Relaxed structures: P63/mmc Co(0001) on Fm-3m MgO(100)

5 cells of Co(0001) on 3 of MgO(100), with [1-100] along [001]; the film is strained by +1.8% and −2.0% in the plane and +0.1% along its normal. The learned potential PET-MAD placed the film on the substrate, for up to three pairs of terminations. DFT then relaxed up to 6 Å on each side of the interface, with the rest of the substrate held and the rest of the film rigid, and the same atoms of each slab alone.

The strained slab of P63/mmc Co(0001) alone (Co30), relaxed in r2SCAN+rVV10:
30
Lattice="2.9591 2.9591 0 -5.9181 2.9591 0 0 0 23.04" pbc="T T F"
Co -1.067 1.799 6.572
Co 1.301 2.391 6.572
Co -5.209 2.982 6.572
Co -2.842 3.574 6.572
Co -0.475 4.166 6.572
Co 0.288 1.38 8.496
Co -3.855 2.564 8.496
Co -1.488 3.155 8.496
Co 0.879 3.747 8.496
Co -3.263 4.931 8.496
Co -1.048 1.816 10.556
Co 1.32 2.408 10.556
Co -5.19 3 10.556
Co -2.823 3.592 10.556
Co -0.456 4.183 10.556
Co 0.305 1.396 12.522
Co -3.838 2.58 12.522
Co -1.47 3.172 12.522
Co 0.897 3.764 12.522
Co -3.246 4.947 12.522
Co -1.076 1.791 14.526
Co 1.291 2.383 14.526
Co -5.219 2.975 14.526
Co -2.851 3.566 14.526
Co -0.484 4.158 14.526
Co 0.305 1.396 16.53
Co -3.838 2.58 16.53
Co -1.47 3.172 16.53
Co 0.897 3.764 16.53
Co -3.246 4.947 16.53
